Relaxed point defects in ScCu (Pm-3m)

Each is one defect in a periodic cell, named by the atoms that it adds and removes. Nearby atoms may have rearranged, and its site needn't be the most stable one. Unless it was free, the lattice is the bulk crystal's, which may come from another functional.

One Sc vacancy (Cu27Sc26), relaxed in r2SCAN:
53
Lattice="9.7089 0 0 0 9.7089 0 0 0 9.7089" pbc="T T T"
Sc 3.096 0 0
Sc 6.613 0 0
Sc 0 3.096 0
Sc 3.252 3.252 0
Sc 6.457 3.252 0
Sc 3.252 6.457 0
Sc 6.457 6.457 0
Sc 0 6.613 0
Cu 4.854 1.552 1.552
Cu 1.552 4.854 1.552
Cu 8.157 4.854 1.552
Cu 4.854 8.157 1.552
Cu 1.729 1.729 1.729
Cu 7.98 1.729 1.729
Cu 4.854 4.854 1.66
Cu 1.729 7.98 1.729
Cu 7.98 7.98 1.729
Sc 0 0 3.096
Sc 3.244 3.244 3.244
Sc 6.465 3.244 3.244
Sc 3.244 6.465 3.244
Sc 6.465 6.465 3.244
Sc 3.252 0 3.252
Sc 6.457 0 3.252
Sc 0 3.252 3.252
Sc 0 6.457 3.252
Cu 1.552 1.552 4.854
Cu 8.157 1.552 4.854
Cu 4.854 1.66 4.854
Cu 1.66 4.854 4.854
Cu 4.854 4.854 4.854
Cu 8.049 4.854 4.854
Cu 4.854 8.049 4.854
Cu 1.552 8.157 4.854
Cu 8.157 8.157 4.854
Sc 3.252 0 6.457
Sc 6.457 0 6.457
Sc 3.244 3.244 6.465
Sc 6.465 3.244 6.465
Sc 0 3.252 6.457
Sc 0 6.457 6.457
Sc 3.244 6.465 6.465
Sc 6.465 6.465 6.465
Sc 0 0 6.613
Cu 1.729 1.729 7.98
Cu 7.98 1.729 7.98
Cu 4.854 4.854 8.049
Cu 1.729 7.98 7.98
Cu 7.98 7.98 7.98
Cu 4.854 1.552 8.157
Cu 1.552 4.854 8.157
Cu 8.157 4.854 8.157
Cu 4.854 8.157 8.157

One Cu vacancy (Cu26Sc27), relaxed in r2SCAN:
53
Lattice="9.7089 0 0 0 9.7089 0 0 0 9.7089" pbc="T T T"
Sc 0.025 0.025 0.025
Sc 3.212 0.025 0.025
Sc 0.025 3.212 0.025
Sc 3.212 3.212 0.025
Cu 4.966 1.618 1.618
Cu 7.979 1.618 1.618
Cu 4.842 4.842 1.618
Cu 8.104 4.842 1.618
Cu 1.618 4.966 1.618
Cu 1.618 7.979 1.618
Cu 4.842 8.104 1.618
Cu 8.104 8.104 1.618
Sc 0.025 0.025 3.212
Sc 3.212 0.025 3.212
Sc 0.025 3.212 3.212
Sc 3.212 3.212 3.212
Sc 6.473 3.245 3.245
Sc 3.245 6.473 3.245
Sc 6.473 6.473 3.24
Sc 9.7 6.473 3.245
Sc 6.473 9.7 3.245
Cu 4.842 1.618 4.842
Cu 8.104 1.618 4.842
Cu 1.618 4.842 4.842
Cu 4.83 4.83 4.83
Cu 8.115 4.83 4.83
Cu 1.618 8.104 4.842
Cu 4.83 8.115 4.83
Cu 8.115 8.115 4.83
Cu 1.618 1.618 4.966
Sc 3.245 3.245 6.473
Sc 6.473 3.24 6.473
Sc 9.7 3.245 6.473
Sc 3.24 6.473 6.473
Sc 6.473 6.473 6.473
Sc 9.705 6.473 6.473
Sc 3.245 9.7 6.473
Sc 6.473 9.705 6.473
Sc 9.7 9.7 6.473
Cu 1.618 1.618 7.979
Cu 4.842 1.618 8.104
Cu 8.104 1.618 8.104
Cu 1.618 4.842 8.104
Cu 4.83 4.83 8.115
Cu 8.115 4.83 8.115
Cu 1.618 8.104 8.104
Cu 4.83 8.115 8.115
Cu 8.115 8.115 8.115
Sc 6.473 3.245 9.7
Sc 3.245 6.473 9.7
Sc 6.473 6.473 9.705
Sc 9.7 6.473 9.7
Sc 6.473 9.7 9.7
